Relaxed structures from a DFT study of these cases:
- a 2-atom Al cluster on bare β-Si3N4(0001)
- a single Al adatom on bare β-Si3N4(0001)
- a 3-atom Al cluster on bare β-Si3N4(0001)
- a 4-atom Al cluster on bare β-Si3N4(0001)
- a 5-atom Al cluster on bare β-Si3N4(0001)
- a 6-atom Al cluster on bare β-Si3N4(0001)

They can include metastable forms and reference structures, such as a clean host or a free molecule. Learned potentials proposed many of the starting structures, and made any amorphous part.

A slab (Al4H18N60Si45), relaxed in rev-vdW-DF2 with the first 60 atoms held:
127
Lattice="13.1581 0 0 -6.5791 11.3953 0 0 0 25.8" pbc="T T F"
H 10.907 0.976 2
H 6.859 1.36 2
H 1.971 1.461 2
H 4.328 4.775 2
H 0.28 5.159 2
H 8.55 5.26 2
H -2.251 8.573 2
H 6.859 8.957 2
H 1.971 9.058 2
H 4.547 1.866 2.36
H -0.658 2.726 2.36
H 9.269 3.005 2.36
H -2.032 5.664 2.36
H 5.922 6.525 2.36
H 2.69 6.803 2.36
H 4.547 9.463 2.36
H -0.657 10.323 2.36
H -3.889 10.601 2.36
N 8.772 0 3.197
Si 10.487 0.212 3.197
Si 7.731 1.379 3.197
Si 1.52 2.207 3.197
N -0.204 2.392 3.197
N 4.609 2.426 3.197
N 8.752 2.779 3.197
N 2.193 3.798 3.197
Si 3.908 4.011 3.197
Si 1.152 5.177 3.197
Si 8.099 6.006 3.197
N -1.97 6.225 3.197
N 6.376 6.19 3.197
N 2.173 6.577 3.197
N -4.386 7.597 3.197
Si -2.672 7.809 3.197
Si 7.731 8.975 3.197
Si 1.52 9.804 3.197
N -0.204 9.989 3.197
N 4.609 10.023 3.197
N -4.406 10.375 3.197
N 4.386 0 4.649
N 10.985 1.02 4.649
N 1.97 1.372 4.649
N 6.782 1.406 4.649
Si 5.059 1.591 4.649
Si -1.152 2.42 4.649
Si 9.251 3.586 4.649
N -2.193 3.798 4.649
N 4.406 4.818 4.649
N 0.203 5.205 4.649
N 8.549 5.171 4.649
Si -1.52 5.39 4.649
Si 5.427 6.218 4.649
Si 2.672 7.384 4.649
N 4.386 7.597 4.649
N -2.173 8.617 4.649
N 1.97 8.969 4.649
N 6.782 9.003 4.649
Si 5.059 9.188 4.649
Si -1.152 10.017 4.649
Si -3.908 11.183 4.649
N 8.778 0.01 6.127
Si 10.515 0.178 6.119
Si 7.749 1.391 6.083
Si 1.522 2.208 6.081
N -0.199 2.395 6.085
N 4.654 2.417 6.133
N 8.743 2.825 6.128
N 2.197 3.794 6.135
Si 3.923 3.996 6.089
Si 1.161 5.2 6.11
Si 8.061 6.018 6.079
N -1.979 6.222 6.095
N 6.335 6.152 6.133
N 2.178 6.599 6.129
N 8.754 7.609 6.136
Si -2.678 7.818 6.114
Si 7.721 9.013 6.102
Si 1.513 9.803 6.106
N -0.222 9.98 6.129
N 4.647 9.999 6.129
N -4.408 10.42 6.135
N 10.966 1.027 7.545
Si -1.15 2.38 7.532
N 0.213 5.187 7.546
N 2.033 9.017 7.534
N 1.98 1.421 7.582
N 6.843 1.406 7.591
Si 9.246 3.635 7.607
N 4.286 4.853 7.569
N 8.594 5.237 7.563
Si -1.506 5.424 7.556
Si 2.662 7.398 7.634
N -2.218 8.591 7.588
N 6.79 8.928 7.575
Si -1.146 9.982 7.637
N 4.416 0.001 7.652
Si 5.093 1.603 7.673
N -2.178 3.8 7.66
Si 5.402 6.207 7.672
N 4.375 7.596 7.684
Si 5.038 9.225 7.71
Si -3.897 11.191 7.674
Si 8.022 1.415 8.813
Si 1.34 2.383 8.833
Si 3.825 3.782 8.811
Si 7.906 6.19 8.814
Si 7.917 9.06 8.849
N -0.287 2.481 9.028
N -1.983 6.163 9.041
N 4.634 2.412 9.083
N 8.919 2.797 9.09
Si 1.007 5.222 9.141
N 6.321 6.123 9.09
N 2.017 6.634 9.104
Si -2.617 7.774 9.121
N -0.146 9.845 9.069
Si 1.632 9.8 9.059
N 4.67 10.073 9.099
N -4.381 10.409 9.091
Si 10.658 0.229 9.155
N 8.816 0.027 9.271
N 2.171 3.809 9.297
N 8.749 7.6 9.311
Al 10.733 2.571 10.057
Al -1.218 4.899 10.252
Al 1.596 7.857 10.417
Al -0.852 8.783 10.415

A slab (Al4H18N60Si45), relaxed in PBEsol with the first 60 atoms held:
127
Lattice="13.1581 0 0 -6.5791 11.3953 0 0 0 25.8" pbc="T T F"
H 10.907 0.976 2
H 6.859 1.36 2
H 1.971 1.461 2
H 4.328 4.775 2
H 0.28 5.159 2
H 8.55 5.26 2
H -2.251 8.573 2
H 6.859 8.957 2
H 1.971 9.058 2
H 4.547 1.866 2.36
H -0.658 2.726 2.36
H 9.269 3.005 2.36
H -2.032 5.664 2.36
H 5.922 6.525 2.36
H 2.69 6.803 2.36
H 4.547 9.463 2.36
H -0.657 10.323 2.36
H -3.889 10.601 2.36
N 8.772 0 3.197
Si 10.487 0.212 3.197
Si 7.731 1.379 3.197
Si 1.52 2.207 3.197
N -0.204 2.392 3.197
N 4.609 2.426 3.197
N 8.752 2.779 3.197
N 2.193 3.798 3.197
Si 3.908 4.011 3.197
Si 1.152 5.177 3.197
Si 8.099 6.006 3.197
N -1.97 6.225 3.197
N 6.376 6.19 3.197
N 2.173 6.577 3.197
N -4.386 7.597 3.197
Si -2.672 7.809 3.197
Si 7.731 8.975 3.197
Si 1.52 9.804 3.197
N -0.204 9.989 3.197
N 4.609 10.023 3.197
N -4.406 10.375 3.197
N 4.386 0 4.649
N 10.985 1.02 4.649
N 1.97 1.372 4.649
N 6.782 1.406 4.649
Si 5.059 1.591 4.649
Si -1.152 2.42 4.649
Si 9.251 3.586 4.649
N -2.193 3.798 4.649
N 4.406 4.818 4.649
N 0.203 5.205 4.649
N 8.549 5.171 4.649
Si -1.52 5.39 4.649
Si 5.427 6.218 4.649
Si 2.672 7.384 4.649
N 4.386 7.597 4.649
N -2.173 8.617 4.649
N 1.97 8.969 4.649
N 6.782 9.003 4.649
Si 5.059 9.188 4.649
Si -1.152 10.017 4.649
Si -3.908 11.183 4.649
N 8.783 0.003 6.129
Si 10.507 0.191 6.081
Si 7.742 1.391 6.079
Si 1.489 2.197 6.086
N -0.235 2.362 6.123
N 4.651 2.418 6.121
N 8.724 2.821 6.117
N 2.179 3.788 6.139
Si 3.908 3.988 6.076
Si 1.148 5.195 6.116
Si 8.078 6.013 6.075
N 6.352 6.146 6.114
N -1.957 6.22 6.106
N 2.174 6.592 6.104
N 8.764 7.608 6.127
Si -2.666 7.804 6.104
Si 7.743 9.01 6.081
Si 1.507 9.8 6.106
N -0.222 9.966 6.126
N 4.657 10.018 6.118
N -4.414 10.425 6.127
N 4.295 4.852 7.539
N 8.617 5.247 7.549
N 2.039 9.011 7.538
N 10.923 1.029 7.561
N 6.809 1.292 7.558
N 2.01 1.43 7.572
Si -1.167 2.414 7.643
Si 9.226 3.604 7.639
N 10.95 3.791 7.591
N 0.215 5.201 7.584
Si -1.532 5.37 7.573
Si 5.422 6.189 7.636
Si 2.712 7.403 7.56
N 4.416 7.594 7.588
N -2.236 8.612 7.563
N 6.807 8.94 7.552
Si 5.078 9.186 7.639
Si -1.163 9.998 7.621
N -2.18 11.394 7.643
Si 5.08 1.594 7.652
Si -3.905 11.197 7.663
Si 7.991 1.435 8.774
Si 1.345 2.404 8.805
Si 3.834 3.783 8.779
Si 7.898 6.182 8.776
Si -5.216 9.052 8.809
Si 3.859 11.369 8.805
N -2.019 6.196 9.019
N 2.206 6.611 9.004
N 4.644 2.418 9.056
N -0.25 2.453 9.069
N 8.751 2.828 9.057
Si 1.132 5.277 9.096
N 6.313 6.133 9.063
Si -2.669 7.825 9.083
Si 1.564 9.716 9.081
N -0.171 9.826 9.053
N 4.629 9.975 9.068
N -4.38 10.404 9.078
N 2.19 3.827 9.296
N 8.726 7.596 9.296
N 2.203 11.392 9.285
Al -0.792 8.624 10.311
Al -0.956 5.789 10.444
Al 1.886 7.719 10.437
Al 0.544 6.496 12.259

A slab (Al4H18N60Si45), relaxed in rev-vdW-DF2 with the first 60 atoms held:
127
Lattice="13.1581 0 0 -6.5791 11.3953 0 0 0 25.8" pbc="T T F"
H 10.907 0.976 2
H 6.859 1.36 2
H 1.971 1.461 2
H 4.328 4.775 2
H 0.28 5.159 2
H 8.55 5.26 2
H -2.251 8.573 2
H 6.859 8.957 2
H 1.971 9.058 2
H 4.547 1.866 2.36
H -0.658 2.726 2.36
H 9.269 3.005 2.36
H -2.032 5.664 2.36
H 5.922 6.525 2.36
H 2.69 6.803 2.36
H 4.547 9.463 2.36
H -0.657 10.323 2.36
H -3.889 10.601 2.36
N 8.772 0 3.197
Si 10.487 0.212 3.197
Si 7.731 1.379 3.197
Si 1.52 2.207 3.197
N -0.204 2.392 3.197
N 4.609 2.426 3.197
N 8.752 2.779 3.197
N 2.193 3.798 3.197
Si 3.908 4.011 3.197
Si 1.152 5.177 3.197
Si 8.099 6.006 3.197
N -1.97 6.225 3.197
N 6.376 6.19 3.197
N 2.173 6.577 3.197
N -4.386 7.597 3.197
Si -2.672 7.809 3.197
Si 7.731 8.975 3.197
Si 1.52 9.804 3.197
N -0.204 9.989 3.197
N 4.609 10.023 3.197
N -4.406 10.375 3.197
N 4.386 0 4.649
N 10.985 1.02 4.649
N 1.97 1.372 4.649
N 6.782 1.406 4.649
Si 5.059 1.591 4.649
Si -1.152 2.42 4.649
Si 9.251 3.586 4.649
N -2.193 3.798 4.649
N 4.406 4.818 4.649
N 0.203 5.205 4.649
N 8.549 5.171 4.649
Si -1.52 5.39 4.649
Si 5.427 6.218 4.649
Si 2.672 7.384 4.649
N 4.386 7.597 4.649
N -2.173 8.617 4.649
N 1.97 8.969 4.649
N 6.782 9.003 4.649
Si 5.059 9.188 4.649
Si -1.152 10.017 4.649
Si -3.908 11.183 4.649
N 8.783 0.003 6.129
Si 10.507 0.19 6.086
Si 7.743 1.393 6.085
Si 1.489 2.198 6.091
N -0.237 2.361 6.128
N 4.653 2.415 6.128
N 8.727 2.823 6.124
N 2.18 3.789 6.138
Si 3.91 3.987 6.082
Si 1.149 5.196 6.119
Si 8.076 6.012 6.081
N 6.348 6.147 6.122
N -1.954 6.219 6.113
N 2.173 6.596 6.112
N 8.764 7.607 6.127
Si -2.664 7.804 6.11
Si 7.743 9.01 6.086
Si 1.506 9.798 6.112
N -0.225 9.965 6.132
N 4.657 10.015 6.124
N -4.414 10.426 6.133
N 10.922 1.025 7.571
N 6.817 1.294 7.571
N 2.007 1.432 7.582
N 10.951 3.793 7.604
N 4.293 4.845 7.553
N 0.221 5.199 7.591
N 8.611 5.251 7.562
Si -1.525 5.374 7.587
Si 5.416 6.185 7.648
Si 2.703 7.405 7.576
N 4.41 7.593 7.603
N -2.236 8.605 7.576
N 6.811 8.94 7.563
N 2.032 9.017 7.552
Si 5.082 9.185 7.649
Si -1.163 9.992 7.632
Si 5.088 1.592 7.663
Si -1.169 2.411 7.652
Si 9.225 3.611 7.651
Si -3.908 11.201 7.672
N -2.18 11.392 7.652
Si 7.98 1.445 8.809
Si 1.348 2.385 8.839
Si 3.848 3.786 8.813
Si 7.895 6.168 8.811
Si 7.927 9.057 8.841
Si 3.874 11.381 8.838
N -2.002 6.196 9.046
N 2.192 6.62 9.029
N -0.253 2.444 9.084
N 4.65 2.411 9.075
N 8.753 2.837 9.077
Si 1.128 5.272 9.112
N 6.306 6.133 9.082
Si -2.666 7.821 9.103
Si 1.561 9.719 9.102
N -0.176 9.829 9.075
N 4.636 9.977 9.083
N -4.384 10.408 9.091
N 8.786 0.003 9.299
N 2.193 3.82 9.308
N 8.723 7.594 9.308
Al -0.822 8.662 10.363
Al -0.949 5.76 10.481
Al 1.901 7.733 10.475
Al 0.561 6.48 12.316

A slab (Al5H18N60Si45, net moment 1 μB), relaxed in r2SCAN+rVV10 with the first 60 atoms held:
128
Lattice="13.1581 0 0 -6.5791 11.3953 0 0 0 25.8" pbc="T T F"
H 10.907 0.976 2
H 6.859 1.36 2
H 1.971 1.461 2
H 4.328 4.775 2
H 0.28 5.159 2
H 8.55 5.26 2
H -2.251 8.573 2
H 6.859 8.957 2
H 1.971 9.058 2
H 4.547 1.866 2.36
H -0.658 2.726 2.36
H 9.269 3.005 2.36
H -2.032 5.664 2.36
H 5.922 6.525 2.36
H 2.69 6.803 2.36
H 4.547 9.463 2.36
H -0.657 10.323 2.36
H -3.889 10.601 2.36
N 8.772 0 3.197
Si 10.487 0.212 3.197
Si 7.731 1.379 3.197
Si 1.52 2.207 3.197
N -0.204 2.392 3.197
N 4.609 2.426 3.197
N 8.752 2.779 3.197
N 2.193 3.798 3.197
Si 3.908 4.011 3.197
Si 1.152 5.177 3.197
Si 8.099 6.006 3.197
N -1.97 6.225 3.197
N 6.376 6.19 3.197
N 2.173 6.577 3.197
N -4.386 7.597 3.197
Si -2.672 7.809 3.197
Si 7.731 8.975 3.197
Si 1.52 9.804 3.197
N -0.204 9.989 3.197
N 4.609 10.023 3.197
N -4.406 10.375 3.197
N 4.386 0 4.649
N 10.985 1.02 4.649
N 1.97 1.372 4.649
N 6.782 1.406 4.649
Si 5.059 1.591 4.649
Si -1.152 2.42 4.649
Si 9.251 3.586 4.649
N -2.193 3.798 4.649
N 4.406 4.818 4.649
N 0.203 5.205 4.649
N 8.549 5.171 4.649
Si -1.52 5.39 4.649
Si 5.427 6.218 4.649
Si 2.672 7.384 4.649
N 4.386 7.597 4.649
N -2.173 8.617 4.649
N 1.97 8.969 4.649
N 6.782 9.003 4.649
Si 5.059 9.188 4.649
Si -1.152 10.017 4.649
Si -3.908 11.183 4.649
Si 10.51 0.199 6.081
Si 7.764 1.4 6.098
Si 1.471 2.206 6.104
N -0.239 2.372 6.113
N 4.617 2.429 6.088
N 8.74 2.822 6.112
N 2.188 3.792 6.121
Si 3.889 4.005 6.061
Si 1.15 5.187 6.096
Si 8.08 5.992 6.08
N -1.951 6.215 6.115
N 6.348 6.158 6.12
N 2.178 6.59 6.114
N 8.766 7.594 6.128
Si -2.659 7.787 6.099
Si 7.734 8.97 6.064
Si 1.515 9.81 6.098
N -0.22 9.979 6.105
N 4.652 10.007 6.116
N -4.405 10.373 6.092
N 2.209 11.391 6.111
N 10.92 1.05 7.535
N 6.803 1.33 7.522
N 1.998 1.395 7.532
Si 5.123 1.583 7.502
N 0.208 5.128 7.519
N 8.642 5.24 7.542
N -2.231 8.63 7.544
Si -3.925 11.22 7.513
N 10.947 3.787 7.643
N 4.348 4.791 7.559
Si -1.521 5.345 7.586
Si 5.421 6.193 7.647
Si 2.658 7.399 7.599
N 4.381 7.582 7.635
N 1.979 9.009 7.552
N 6.82 8.972 7.556
Si -1.153 9.992 7.571
N 4.383 0.005 7.652
Si -1.135 2.417 7.669
Si 9.223 3.558 7.674
Si 5.054 9.194 7.651
Si 10.402 0.025 8.779
Si 3.798 3.744 8.759
Si 7.946 6.154 8.775
Si -5.192 8.999 8.781
N -0.193 2.369 9.036
N 4.663 2.355 9.002
N 8.644 2.835 9.043
Si 1.108 5.078 9.024
N 6.361 6.179 9.04
N -1.887 6.274 9.028
N 2.042 6.582 9.019
N -0.222 9.971 9.024
N 4.619 10.034 9.03
N -4.368 10.407 9.019
Si 7.716 1.478 9.072
Si 1.421 2.078 9.099
Si -2.569 7.851 9.087
Si 1.526 9.823 9.058
N 8.769 0.034 9.239
N 2.212 3.733 9.252
N -4.37 7.595 9.261
Al 2.878 0.349 10.21
Al 5.48 1.069 10.2
Al -0.594 6.143 10.301
Al 1.482 7.771 10.296
Al -1.13 9.295 10.529

A slab (Al5H18N60Si45, net moment 1 μB), relaxed in r2SCAN+rVV10 with the first 60 atoms held:
128
Lattice="13.1581 0 0 -6.5791 11.3953 0 0 0 25.8" pbc="T T F"
H 10.907 0.976 2
H 6.859 1.36 2
H 1.971 1.461 2
H 4.328 4.775 2
H 0.28 5.159 2
H 8.55 5.26 2
H -2.251 8.573 2
H 6.859 8.957 2
H 1.971 9.058 2
H 4.547 1.866 2.36
H -0.658 2.726 2.36
H 9.269 3.005 2.36
H -2.032 5.664 2.36
H 5.922 6.525 2.36
H 2.69 6.803 2.36
H 4.547 9.463 2.36
H -0.657 10.323 2.36
H -3.889 10.601 2.36
N 8.772 0 3.197
Si 10.487 0.212 3.197
Si 7.731 1.379 3.197
Si 1.52 2.207 3.197
N -0.204 2.392 3.197
N 4.609 2.426 3.197
N 8.752 2.779 3.197
N 2.193 3.798 3.197
Si 3.908 4.011 3.197
Si 1.152 5.177 3.197
Si 8.099 6.006 3.197
N -1.97 6.225 3.197
N 6.376 6.19 3.197
N 2.173 6.577 3.197
N -4.386 7.597 3.197
Si -2.672 7.809 3.197
Si 7.731 8.975 3.197
Si 1.52 9.804 3.197
N -0.204 9.989 3.197
N 4.609 10.023 3.197
N -4.406 10.375 3.197
N 4.386 0 4.649
N 10.985 1.02 4.649
N 1.97 1.372 4.649
N 6.782 1.406 4.649
Si 5.059 1.591 4.649
Si -1.152 2.42 4.649
Si 9.251 3.586 4.649
N -2.193 3.798 4.649
N 4.406 4.818 4.649
N 0.203 5.205 4.649
N 8.549 5.171 4.649
Si -1.52 5.39 4.649
Si 5.427 6.218 4.649
Si 2.672 7.384 4.649
N 4.386 7.597 4.649
N -2.173 8.617 4.649
N 1.97 8.969 4.649
N 6.782 9.003 4.649
Si 5.059 9.188 4.649
Si -1.152 10.017 4.649
Si -3.908 11.183 4.649
Si 10.472 0.216 6.07
Si 7.736 1.395 6.078
Si 1.479 2.198 6.079
N -0.25 2.359 6.125
N 4.667 2.423 6.113
N 8.733 2.819 6.12
N 2.192 3.785 6.117
Si 3.912 3.971 6.063
Si 1.155 5.182 6.104
Si 8.086 6.01 6.077
N -1.963 6.205 6.117
N 6.348 6.162 6.109
N 2.2 6.583 6.105
N 8.768 7.588 6.113
Si -2.658 7.796 6.102
Si 7.773 9.007 6.079
Si 1.488 9.788 6.123
N -0.223 9.981 6.1
N 4.606 10.029 6.069
N -4.409 10.418 6.107
N 2.19 11.389 6.129
N 6.813 1.281 7.545
N 2.007 1.429 7.539
N 4.334 4.821 7.541
N 0.229 5.155 7.543
N -2.247 8.657 7.516
N 6.815 8.983 7.503
Si 5.133 9.233 7.483
N 4.368 0.021 7.599
N 10.933 0.965 7.577
Si 5.09 1.583 7.64
N 10.934 3.806 7.638
N 8.505 5.226 7.598
Si -1.503 5.389 7.617
Si 5.397 6.173 7.568
Si 2.64 7.38 7.59
N 1.951 8.968 7.583
Si -1.193 10.035 7.563
Si -3.929 11.191 7.649
Si -1.187 2.403 7.661
Si 9.213 3.596 7.668
N 4.412 7.625 7.702
Si 7.985 1.358 8.773
Si 1.327 2.329 8.803
Si 3.815 3.74 8.768
Si 7.915 6.284 8.783
Si 3.842 11.296 8.803
N 4.68 2.421 9.035
N 8.742 2.749 9.035
N -1.876 6.345 9.015
N 6.277 6.385 9.037
N 2.24 6.521 9.002
Si 7.743 9.124 9.007
N 4.687 9.904 8.995
N -0.253 9.985 8.994
N -4.454 10.44 9.04
N -0.256 2.353 9.054
Si 1.113 5.205 9.084
Si -2.647 7.908 9.058
N -4.407 7.653 9.236
Si 1.413 9.626 9.164
N 2.182 3.754 9.254
N 2.206 11.306 9.27
Al 5.098 7.945 9.756
Al -0.522 6.453 10.29
Al 2.651 7.582 10.528
Al -1.148 9.251 10.456
Al 0.739 8.43 11.868

A slab (Al5H18N60Si45, net moment 1 μB), relaxed in PBEsol with the first 60 atoms held:
128
Lattice="13.1581 0 0 -6.5791 11.3953 0 0 0 25.8" pbc="T T F"
H 10.907 0.976 2
H 6.859 1.36 2
H 1.971 1.461 2
H 4.328 4.775 2
H 0.28 5.159 2
H 8.55 5.26 2
H -2.251 8.573 2
H 6.859 8.957 2
H 1.971 9.058 2
H 4.547 1.866 2.36
H -0.658 2.726 2.36
H 9.269 3.005 2.36
H -2.032 5.664 2.36
H 5.922 6.525 2.36
H 2.69 6.803 2.36
H 4.547 9.463 2.36
H -0.657 10.323 2.36
H -3.889 10.601 2.36
N 8.772 0 3.197
Si 10.487 0.212 3.197
Si 7.731 1.379 3.197
Si 1.52 2.207 3.197
N -0.204 2.392 3.197
N 4.609 2.426 3.197
N 8.752 2.779 3.197
N 2.193 3.798 3.197
Si 3.908 4.011 3.197
Si 1.152 5.177 3.197
Si 8.099 6.006 3.197
N -1.97 6.225 3.197
N 6.376 6.19 3.197
N 2.173 6.577 3.197
N -4.386 7.597 3.197
Si -2.672 7.809 3.197
Si 7.731 8.975 3.197
Si 1.52 9.804 3.197
N -0.204 9.989 3.197
N 4.609 10.023 3.197
N -4.406 10.375 3.197
N 4.386 0 4.649
N 10.985 1.02 4.649
N 1.97 1.372 4.649
N 6.782 1.406 4.649
Si 5.059 1.591 4.649
Si -1.152 2.42 4.649
Si 9.251 3.586 4.649
N -2.193 3.798 4.649
N 4.406 4.818 4.649
N 0.203 5.205 4.649
N 8.549 5.171 4.649
Si -1.52 5.39 4.649
Si 5.427 6.218 4.649
Si 2.672 7.384 4.649
N 4.386 7.597 4.649
N -2.173 8.617 4.649
N 1.97 8.969 4.649
N 6.782 9.003 4.649
Si 5.059 9.188 4.649
Si -1.152 10.017 4.649
Si -3.908 11.183 4.649
Si 10.514 0.203 6.09
Si 7.762 1.397 6.102
Si 1.476 2.204 6.11
N -0.237 2.373 6.118
N 4.615 2.429 6.094
N 8.741 2.82 6.117
N 2.189 3.792 6.134
Si 3.89 4.01 6.072
Si 1.145 5.184 6.103
Si 8.083 5.99 6.088
N -1.951 6.217 6.12
N 6.348 6.16 6.126
N 2.176 6.588 6.12
N 8.766 7.594 6.147
Si -2.658 7.794 6.107
Si 7.728 8.966 6.072
Si 1.521 9.808 6.106
N -0.217 9.983 6.111
N 4.651 10.007 6.122
N -4.409 10.372 6.095
N 2.213 11.392 6.124
N 10.935 1.058 7.547
N 6.802 1.326 7.531
N 2.001 1.391 7.544
Si 5.118 1.589 7.518
N 0.199 5.117 7.527
N 8.655 5.235 7.548
Si -3.928 11.207 7.528
N 4.354 4.792 7.574
Si -1.529 5.352 7.599
Si 2.649 7.386 7.617
N 4.374 7.575 7.65
N -2.23 8.639 7.556
N 1.983 9.006 7.565
N 6.806 8.966 7.562
Si -1.142 9.996 7.587
N 4.382 0.005 7.687
Si -1.119 2.431 7.681
Si 9.223 3.548 7.685
N 10.946 3.786 7.657
Si 5.429 6.196 7.659
Si 5.038 9.192 7.661
Si 10.402 0.03 8.789
Si 3.804 3.735 8.777
Si 7.954 6.144 8.79
Si 7.96 8.976 8.789
N 4.664 2.339 9.035
Si 1.092 5.054 9.041
N -1.887 6.279 9.049
N 2.02 6.573 9.041
N -0.212 9.988 9.047
N -4.374 10.391 9.033
Si 7.712 1.48 9.083
Si 1.44 2.076 9.114
N -0.178 2.405 9.061
N 8.638 2.847 9.072
N 6.363 6.196 9.064
Si -2.564 7.864 9.106
Si 1.546 9.824 9.074
N 4.599 10.022 9.055
N 8.771 0.044 9.27
N 2.22 3.726 9.293
N -4.361 7.584 9.295
Al 2.912 0.335 10.205
Al 5.507 0.975 10.184
Al -0.596 6.138 10.331
Al 1.462 7.779 10.319
Al -1.128 9.308 10.56

A slab (Al5H18N60Si45, net moment 1 μB), relaxed in rev-vdW-DF2 with the first 60 atoms held:
128
Lattice="13.1581 0 0 -6.5791 11.3953 0 0 0 25.8" pbc="T T F"
H 10.907 0.976 2
H 6.859 1.36 2
H 1.971 1.461 2
H 4.328 4.775 2
H 0.28 5.159 2
H 8.55 5.26 2
H -2.251 8.573 2
H 6.859 8.957 2
H 1.971 9.058 2
H 4.547 1.866 2.36
H -0.658 2.726 2.36
H 9.269 3.005 2.36
H -2.032 5.664 2.36
H 5.922 6.525 2.36
H 2.69 6.803 2.36
H 4.547 9.463 2.36
H -0.657 10.323 2.36
H -3.889 10.601 2.36
N 8.772 0 3.197
Si 10.487 0.212 3.197
Si 7.731 1.379 3.197
Si 1.52 2.207 3.197
N -0.204 2.392 3.197
N 4.609 2.426 3.197
N 8.752 2.779 3.197
N 2.193 3.798 3.197
Si 3.908 4.011 3.197
Si 1.152 5.177 3.197
Si 8.099 6.006 3.197
N -1.97 6.225 3.197
N 6.376 6.19 3.197
N 2.173 6.577 3.197
N -4.386 7.597 3.197
Si -2.672 7.809 3.197
Si 7.731 8.975 3.197
Si 1.52 9.804 3.197
N -0.204 9.989 3.197
N 4.609 10.023 3.197
N -4.406 10.375 3.197
N 4.386 0 4.649
N 10.985 1.02 4.649
N 1.97 1.372 4.649
N 6.782 1.406 4.649
Si 5.059 1.591 4.649
Si -1.152 2.42 4.649
Si 9.251 3.586 4.649
N -2.193 3.798 4.649
N 4.406 4.818 4.649
N 0.203 5.205 4.649
N 8.549 5.171 4.649
Si -1.52 5.39 4.649
Si 5.427 6.218 4.649
Si 2.672 7.384 4.649
N 4.386 7.597 4.649
N -2.173 8.617 4.649
N 1.97 8.969 4.649
N 6.782 9.003 4.649
Si 5.059 9.188 4.649
Si -1.152 10.017 4.649
Si -3.908 11.183 4.649
Si 10.513 0.203 6.096
Si 7.759 1.399 6.11
Si 1.474 2.2 6.117
N -0.239 2.372 6.125
N 4.619 2.426 6.101
N 8.74 2.822 6.125
N 2.188 3.791 6.135
Si 3.891 4.007 6.075
Si 1.144 5.186 6.108
Si 8.082 5.991 6.093
N -1.948 6.217 6.126
N 6.347 6.158 6.133
N 2.176 6.591 6.126
N 8.766 7.595 6.141
Si -2.656 7.794 6.114
Si 7.73 8.97 6.078
Si 1.519 9.805 6.113
N -0.221 9.979 6.118
N 4.652 10.007 6.128
N -4.405 10.375 6.103
N 2.21 11.391 6.125
N 6.807 1.33 7.549
Si 5.121 1.586 7.529
N 0.205 5.122 7.54
Si -3.926 11.211 7.541
N 10.925 1.055 7.556
N 1.994 1.392 7.559
N 4.348 4.793 7.579
N 8.645 5.24 7.561
Si -1.525 5.357 7.611
Si 2.648 7.391 7.627
N -2.233 8.632 7.57
N 1.981 9.01 7.579
N 6.813 8.967 7.575
Si -1.143 9.991 7.6
N 4.384 0.004 7.684
Si -1.128 2.425 7.69
Si 9.222 3.556 7.695
N 10.947 3.791 7.663
Si 5.424 6.193 7.669
N 4.376 7.579 7.658
Si 5.047 9.195 7.671
Si 10.417 0.038 8.823
Si 3.805 3.755 8.803
Si 7.947 6.129 8.824
Si 7.944 8.986 8.827
N 4.662 2.353 9.044
Si 7.716 1.488 9.109
Si 1.422 2.068 9.137
N -0.199 2.382 9.08
N 8.642 2.857 9.09
Si 1.094 5.067 9.058
N 6.352 6.182 9.083
N -1.874 6.282 9.072
N 2.028 6.579 9.06
Si -2.568 7.861 9.128
Si 1.539 9.82 9.098
N -0.217 9.973 9.069
N 4.617 10.025 9.073
N -4.367 10.394 9.058
N 8.775 0.044 9.285
N 2.211 3.727 9.299
N -4.372 7.583 9.31
Al 2.873 0.34 10.267
Al 5.488 1.062 10.254
Al -0.599 6.107 10.375
Al 1.488 7.77 10.359
Al -1.137 9.305 10.588
